Relaxed surfaces of Ca5Al2As6 (Pbam)

Miller indices refer to the conventional cell with roughly a = 11.3 Å, b = 13.1 Å, c = 4.1 Å. A slab's termination, or an adsorbate's site, needn't be the most stable one. Unless it was free, the lattice is the bulk crystal's, which may come from another functional.

A (110) slab (16 Al, 48 As and 40 Ca atoms), relaxed in r2SCAN+rVV10 with the first 58 atoms held:
104
Lattice="8.282 0 0 0 17.3186 0 0 0 32.1548" pbc="T T F"
Ca 0 5.575 11.814
Ca 4.141 5.575 11.814
Ca 0 9.685 11.763
Ca 4.141 9.685 11.763
As 0 15.439 11.829
As 4.141 15.439 11.829
As 2.071 11.9 12.214
As 6.212 11.9 12.214
As 2.071 3.51 12.525
As 6.212 3.51 12.525
Al 2.071 14.471 12.815
Al 6.212 14.471 12.815
Al 2.071 7.732 13.536
Al 6.212 7.732 13.536
As 2.071 1.375 13.826
As 6.212 1.375 13.826
As 2.071 10.303 14.137
As 6.212 10.303 14.137
As 0 6.765 14.523
As 4.141 6.765 14.523
Ca 0 16.628 14.537
Ca 4.141 16.628 14.537
Ca 0 12.518 14.589
Ca 4.141 12.518 14.589
Ca 0 3.634 14.783
Ca 4.141 3.634 14.783
As 2.071 14.61 15.264
As 6.212 14.61 15.264
Ca 0 9.299 16.077
Ca 4.141 9.299 16.077
Al 2.071 1.596 16.457
Al 6.212 1.596 16.457
As 2.071 3.998 16.951
As 6.212 3.998 16.951
As 0 0.479 17.271
As 4.141 0.479 17.271
Ca 0 6.143 17.459
Ca 4.141 6.143 17.459
Ca 0 14.802 17.459
Ca 4.141 14.802 17.459
As 0 11.806 17.648
As 4.141 11.806 17.648
As 2.071 8.287 17.968
As 6.212 8.287 17.968
Al 2.071 10.69 18.462
Al 6.212 10.69 18.462
Ca 0 2.986 18.841
Ca 4.141 2.986 18.841
As 2.071 14.994 19.655
As 6.212 14.994 19.655
Ca 0 8.651 20.136
Ca 4.141 8.651 20.136
Ca 0 17.086 20.33
Ca 4.141 17.086 20.33
As 0 5.521 20.396
As 4.141 5.521 20.396
Ca 0 12.976 20.381
Ca 4.141 12.976 20.381
Ca 0 2.032 7.745
Al 2.076 11.59 8.211
Al 6.206 11.59 8.211
As 2.075 13.925 8.504
As 6.207 13.925 8.504
As 0 10.334 8.591
As 4.141 10.326 8.596
Ca 4.141 16.058 8.821
Ca 4.141 7.444 9.005
Ca 0 7.472 9.004
Ca 0 15.949 8.957
As 0 4.486 9.056
As 4.141 4.513 9.056
As 2.046 0.883 9.327
As 6.236 0.883 9.327
Al 2.147 3.307 9.806
Al 6.135 3.307 9.806
Ca 0 12.92 10.329
Ca 4.141 12.952 10.321
As 2.064 7.604 11.067
As 6.218 7.604 11.067
Ca 4.141 1.228 11.52
Ca 0 1.261 11.546
As 2.086 1.962 20.799
As 6.196 1.962 20.799
As 2.073 10.887 21.045
As 6.209 10.887 21.045
Al 2.056 4.588 21.408
Al 6.226 4.588 21.408
Al 2.004 15.051 22.133
Al 6.278 15.051 22.133
As 2.066 8.888 22.579
As 6.216 8.888 22.579
As 1.998 0.362 22.752
As 6.284 0.362 22.752
Ca 4.141 2.755 22.961
Ca 0 2.639 23.109
Ca 4.141 10.913 23.137
Ca 0 10.976 23.137
Ca 0 6.574 23.174
Ca 4.141 6.575 23.168
As 4.141 14.036 23.159
As 0 14.06 23.193
As 2.067 4.662 23.831
As 6.215 4.662 23.831
Ca 4.141 16.574 24.251

A (041) slab (16 Al, 48 As and 40 Ca atoms), relaxed in r2SCAN+rVV10:
104
Lattice="11.3215 0 0 0 21.1217 0 0 0 24.5273" pbc="T T F"
As 7.419 2.316 7.631
As 9.564 12.877 7.631
Al 7.571 4.661 7.98
Al 9.411 15.221 7.98
As 1.846 10.392 8.126
As 5.831 10.389 8.113
As 3.815 20.953 8.126
As 11.151 20.95 8.113
Ca 4.533 2.626 8.226
Ca 10.382 2.669 8.227
Ca 1.128 13.187 8.226
Ca 6.6 13.23 8.227
As 9.559 5.793 8.503
Ca 7.584 8.049 8.477
Ca 0.089 8.073 8.547
As 7.424 16.353 8.503
Ca 5.572 18.634 8.547
Ca 9.399 18.61 8.477
As 5.453 5.786 8.708
Ca 3.854 8.366 8.73
As 0.208 16.347 8.708
Ca 1.807 18.927 8.73
As 1.852 3.32 9.078
As 3.809 13.881 9.078
Al 1.806 0.887 9.238
Al 3.855 11.447 9.238
Al 7.584 1.625 10.027
Al 9.398 12.186 10.027
As 9.52 9.678 10.182
As 7.462 20.239 10.182
As 5.87 7.211 10.744
As 1.836 7.265 10.731
As 3.825 17.826 10.731
As 11.112 17.772 10.744
Ca 0.051 4.797 10.901
Ca 1.078 10.182 10.945
Ca 6.65 10.252 10.946
Ca 5.61 15.357 10.901
Ca 4.582 20.743 10.945
Ca 10.332 20.813 10.946
Ca 3.604 4.854 10.997
Ca 2.057 15.415 10.997
Ca 7.725 4.828 11.058
Ca 9.257 15.389 11.058
As 9.53 2.503 11.215
As 7.452 13.064 11.215
As 5.48 2.515 11.271
As 0.18 13.075 11.271
As 1.792 0.102 11.724
As 3.869 10.663 11.724
Al 3.744 8.212 11.989
Al 1.916 18.773 11.989
Al 9.405 8.87 12.538
Al 7.577 19.431 12.538
As 9.53 6.419 12.804
As 7.452 16.98 12.804
As 1.791 4.018 13.312
As 5.841 4.007 13.256
As 3.87 14.579 13.312
As 11.141 14.568 13.256
Ca 3.597 1.694 13.469
Ca 7.718 1.667 13.53
Ca 9.264 12.228 13.53
Ca 2.064 12.254 13.469
Ca 11.27 1.725 13.626
Ca 0.989 6.83 13.581
Ca 6.739 6.9 13.582
Ca 5.712 12.286 13.626
Ca 4.672 17.391 13.581
Ca 10.243 17.461 13.582
As 7.496 9.817 13.796
As 0.209 9.871 13.783
As 5.451 20.432 13.783
As 9.486 20.378 13.796
As 3.86 7.404 14.346
As 1.801 17.965 14.346
Al 3.737 4.896 14.501
Al 1.924 15.457 14.501
Al 9.515 5.635 15.29
Al 7.467 16.196 15.29
As 9.47 3.202 15.449
As 7.512 13.762 15.449
As 5.869 0.735 15.819
Ca 9.515 8.716 15.797
As 11.114 11.296 15.819
Ca 7.467 19.277 15.797
As 1.763 0.729 16.025
Ca 5.749 9.009 15.98
As 3.898 11.29 16.025
Ca 11.233 19.57 15.98
Ca 1.923 9.033 16.05
Ca 3.738 19.594 16.05
Ca 0.939 3.852 16.3
Ca 6.788 3.895 16.301
Ca 4.721 14.413 16.3
Ca 10.194 14.456 16.301
As 0.17 6.693 16.414
As 7.507 6.69 16.401
As 5.49 17.254 16.414
As 9.475 17.251 16.401
Al 3.75 1.861 16.547
Al 1.91 12.421 16.547
As 3.903 4.205 16.897
As 1.758 14.766 16.897

A (110) slab (8 Al, 24 As and 20 Ca atoms), relaxed in r2SCAN+rVV10 with the first 24 atoms held:
52
Lattice="4.141 0 0 0 17.3186 0 0 0 31.3409" pbc="T T F"
Ca 0 5.575 11.814
Ca 0 9.685 11.763
As 0 15.439 11.829
As 2.071 11.9 12.214
As 2.071 3.51 12.525
Al 2.071 14.471 12.815
Al 2.071 7.732 13.536
As 2.071 1.375 13.826
As 2.071 10.303 14.137
As 0 6.765 14.523
Ca 0 16.628 14.537
Ca 0 12.518 14.589
Ca 0 3.634 14.783
As 2.071 14.61 15.264
Ca 0 9.299 16.077
Al 2.071 1.596 16.457
As 2.071 3.998 16.951
As 0 0.479 17.271
Ca 0 6.143 17.459
Ca 0 14.802 17.459
As 0 11.806 17.648
As 2.071 8.287 17.968
Al 2.071 10.69 18.462
Ca 0 2.986 18.841
Ca 0 2.1 7.616
Al 2.071 11.582 8.193
As 2.071 13.911 8.496
As 0 10.337 8.568
Ca 0 15.895 8.893
As 0 4.503 9.045
Ca 0 7.498 8.997
As 2.071 0.938 9.245
Al 2.071 3.375 9.944
Ca 0 12.906 10.352
As 2.071 7.594 11.04
Ca 0 1.208 11.598
As 2.071 15.02 19.645
Ca 0 8.597 20.194
As 0 5.535 20.371
Ca 0 13.061 20.38
Ca 0 17.033 20.426
As 2.071 1.956 20.79
As 2.071 10.894 21.021
Al 2.071 4.538 21.395
Al 2.071 15.08 22.2
As 2.071 8.919 22.571
As 2.071 0.41 22.725
Ca 0 11.062 23.136
As 0 14.105 23.149
Ca 0 2.588 23.225
Ca 0 6.557 23.166
As 2.071 4.648 23.82

A (120) slab (16 Al, 48 As and 40 Ca atoms), relaxed in r2SCAN+rVV10:
104
Lattice="8.282 0 0 0 26.1622 0 0 0 26.3627" pbc="T T F"
As 4.141 7.94 7.563
Ca 0 0.082 7.726
Ca 0 20.746 8.13
Ca 4.141 20.729 8.124
As 0 6.887 8.186
As 2.062 12.376 8.447
As 6.22 12.376 8.447
As 4.141 23.439 8.478
As 0 23.46 8.525
Ca 4.141 14.345 8.781
Ca 0 14.367 8.79
Al 2.147 7.774 8.995
Al 6.135 7.774 8.995
As 2.824 5.359 9.212
As 5.458 5.359 9.212
As 1.936 1.044 9.46
As 6.346 1.044 9.46
Ca 0 3.648 9.457
Ca 4.141 10.488 9.481
Ca 4.141 2.86 9.576
Ca 0 10.544 9.573
Al 2.099 22.728 9.728
Al 6.183 22.728 9.728
As 2.059 20.158 9.942
As 6.223 20.158 9.942
As 2.067 15.828 10.419
As 6.215 15.828 10.419
Ca 4.141 17.912 10.434
Ca 4.141 25.515 10.53
Ca 0 17.944 10.551
Al 2.077 13.151 10.786
Al 6.205 13.151 10.786
Ca 0 25.438 10.892
As 2.074 8.96 11.148
As 6.208 8.96 11.148
Ca 0 6.811 11.282
Ca 4.141 6.839 11.432
As 2.085 4.427 11.542
As 6.197 4.427 11.542
Al 1.996 1.905 11.795
Al 6.286 1.905 11.795
As 0 12.56 11.978
As 4.141 12.583 12.015
Ca 4.141 21.315 12.079
As 2.089 23.662 12.053
As 6.193 23.662 12.053
Ca 0 21.27 12.21
Ca 0 15.422 12.663
Ca 4.141 15.412 12.652
As 4.141 1.164 12.911
As 0 1.178 13.098
Ca 0 9.766 13.187
Ca 4.141 9.832 13.176
As 4.141 18.42 13.265
As 0 18.433 13.451
Ca 0 4.185 13.711
Ca 4.141 4.175 13.7
Ca 4.141 24.489 14.153
As 0 7.014 14.348
As 2.052 22.098 14.31
As 6.23 22.098 14.31
Ca 0 24.445 14.283
As 4.141 7.037 14.384
Al 2.145 17.692 14.567
Al 6.137 17.692 14.567
As 2.056 15.17 14.82
As 6.226 15.17 14.82
Ca 0 12.758 14.931
Ca 4.141 12.786 15.081
As 2.067 10.637 15.214
As 6.215 10.637 15.214
Ca 4.141 20.321 15.471
Al 2.064 6.446 15.577
Al 6.218 6.446 15.577
Ca 4.141 1.653 15.812
Ca 0 20.244 15.833
Ca 0 1.685 15.928
As 2.074 3.769 15.944
As 6.208 3.769 15.944
As 2.082 25.601 16.42
As 6.2 25.601 16.42
Al 2.042 23.031 16.635
Al 6.24 23.031 16.635
Ca 4.141 9.053 16.79
Ca 0 16.737 16.787
Ca 0 9.109 16.882
Ca 4.141 15.949 16.906
As 2.205 18.553 16.903
As 6.077 18.553 16.903
As 1.317 14.238 17.151
As 6.965 14.238 17.151
Al 1.994 11.824 17.368
Al 6.288 11.824 17.368
Ca 4.141 5.23 17.572
Ca 0 5.252 17.582
As 4.141 22.299 17.838
As 2.079 7.221 17.915
As 6.203 7.221 17.915
As 0 22.32 17.885
As 4.141 12.71 18.177
Ca 0 25.031 18.239
Ca 4.141 25.013 18.233
Ca 4.141 19.515 18.637
As 0 11.657 18.8

A (120) slab (16 Al, 48 As and 40 Ca atoms), relaxed in r2SCAN+rVV10:
104
Lattice="8.282 0 0 0 26.1622 0 0 0 26.3627" pbc="T T F"
Ca 0 0.048 7.631
As 4.141 8.128 7.561
Ca 0 20.714 8.134
Ca 4.141 20.693 8.12
As 0 6.863 8.189
As 4.141 23.413 8.344
As 0 23.436 8.404
As 2.061 12.427 8.494
As 6.221 12.427 8.494
Ca 0 14.413 8.838
Ca 4.141 14.388 8.832
Al 2.168 7.773 8.97
Al 6.114 7.773 8.97
As 2.794 5.324 9.232
As 5.488 5.324 9.232
As 1.928 1.054 9.363
As 6.354 1.054 9.363
Ca 0 3.594 9.4
Ca 4.141 2.823 9.477
Ca 4.141 10.537 9.506
Ca 0 10.589 9.593
Al 2.105 22.757 9.653
Al 6.177 22.757 9.653
As 2.062 20.165 9.952
As 6.22 20.165 9.952
Ca 4.141 25.471 10.441
As 2.068 15.849 10.491
As 6.214 15.849 10.491
Ca 4.141 17.961 10.506
Ca 0 17.998 10.62
Al 2.075 13.193 10.835
Al 6.207 13.193 10.835
Ca 0 25.402 10.803
As 2.069 8.958 11.138
As 6.213 8.958 11.138
Ca 0 6.815 11.254
Ca 4.141 6.855 11.407
As 2.089 4.436 11.49
As 6.193 4.436 11.49
Al 2.003 1.872 11.704
Al 6.28 1.872 11.704
As 2.098 23.684 11.938
As 6.184 23.684 11.938
As 0 12.569 12.014
As 4.141 12.595 12.05
Ca 4.141 21.368 12.127
Ca 0 21.34 12.259
Ca 0 15.44 12.699
Ca 4.141 15.428 12.699
As 4.141 1.158 12.832
As 0 1.185 13.011
Ca 0 9.764 13.186
Ca 4.141 9.834 13.177
As 4.141 18.412 13.352
As 0 18.439 13.531
Ca 0 4.169 13.664
Ca 4.141 4.157 13.664
Ca 4.141 24.419 14.104
Ca 0 24.391 14.236
As 0 7.002 14.313
As 4.141 7.028 14.349
As 2.043 22.075 14.425
As 6.239 22.075 14.425
Al 2.138 17.725 14.659
Al 6.144 17.725 14.659
As 2.052 15.161 14.873
As 6.23 15.161 14.873
Ca 0 12.742 14.956
Ca 4.141 12.782 15.108
As 2.072 10.639 15.225
As 6.21 10.639 15.225
Al 2.066 6.404 15.528
Al 6.216 6.404 15.528
Ca 4.141 20.358 15.56
Ca 4.141 1.6 15.742
Ca 0 1.636 15.857
As 2.073 3.748 15.872
As 6.209 3.748 15.872
Ca 0 20.288 15.922
As 2.079 25.594 16.41
As 6.203 25.594 16.41
Al 2.036 23.002 16.71
Al 6.246 23.002 16.71
Ca 4.141 9.008 16.77
Ca 0 9.06 16.856
Ca 0 16.774 16.886
Ca 4.141 16.003 16.963
As 2.213 18.543 16.999
As 6.069 18.543 16.999
As 1.347 14.273 17.13
As 6.935 14.273 17.13
Al 1.973 11.824 17.393
Al 6.309 11.824 17.393
Ca 0 5.209 17.53
Ca 4.141 5.184 17.525
As 2.08 7.17 17.868
As 6.202 7.17 17.868
As 0 22.347 18.018
As 4.141 22.323 17.959
As 4.141 12.734 18.174
Ca 4.141 25.045 18.229
Ca 0 25.066 18.242
Ca 4.141 19.549 18.731
As 0 11.469 18.802

A (010) slab (8 Al, 24 As and 20 Ca atoms), relaxed in r2SCAN+rVV10:
52
Lattice="8.282 0 0 0 11.3215 0 0 0 28.1257" pbc="T T F"
Ca 0 5.662 7.835
Ca 0 1.836 7.984
Ca 4.141 1.963 8.015
As 2.086 0.012 8.713
As 6.196 0.012 8.713
As 2.005 3.861 8.768
As 6.277 3.861 8.768
As 4.141 7.487 9.881
As 0 7.439 9.996
Al 2.039 1.847 10.382
Al 6.243 1.847 10.382
Ca 4.141 4.716 10.6
Ca 0 10.334 10.579
Ca 4.141 10.345 10.571
Ca 0 4.591 10.908
Al 2.116 7.646 11.265
Al 6.166 7.646 11.265
As 4.141 1.949 11.711
As 0 1.846 11.808
As 2.063 9.594 12.737
As 6.219 9.594 12.737
As 2.089 5.496 12.851
As 6.193 5.496 12.851
Ca 4.141 7.693 13.802
Ca 0 7.674 13.869
Ca 4.141 0.032 14.022
Ca 0 11.289 14.104
Ca 0 3.629 14.324
Ca 4.141 3.648 14.257
As 2.052 5.826 15.274
As 6.23 5.826 15.274
As 2.078 1.727 15.389
As 6.204 1.727 15.389
As 4.141 9.476 16.318
As 0 9.373 16.414
Al 2.025 3.676 16.861
Al 6.257 3.676 16.861
Ca 4.141 6.73 17.218
Ca 4.141 0.987 17.547
Ca 0 6.606 17.526
Ca 0 0.977 17.555
Al 2.102 9.474 17.744
Al 6.18 9.474 17.744
As 4.141 3.882 18.13
As 0 3.835 18.245
As 2.136 7.461 19.357
As 6.146 7.461 19.357
As 2.055 11.31 19.412
As 6.227 11.31 19.412
Ca 0 9.359 20.111
Ca 4.141 9.486 20.141
Ca 4.141 5.659 20.291
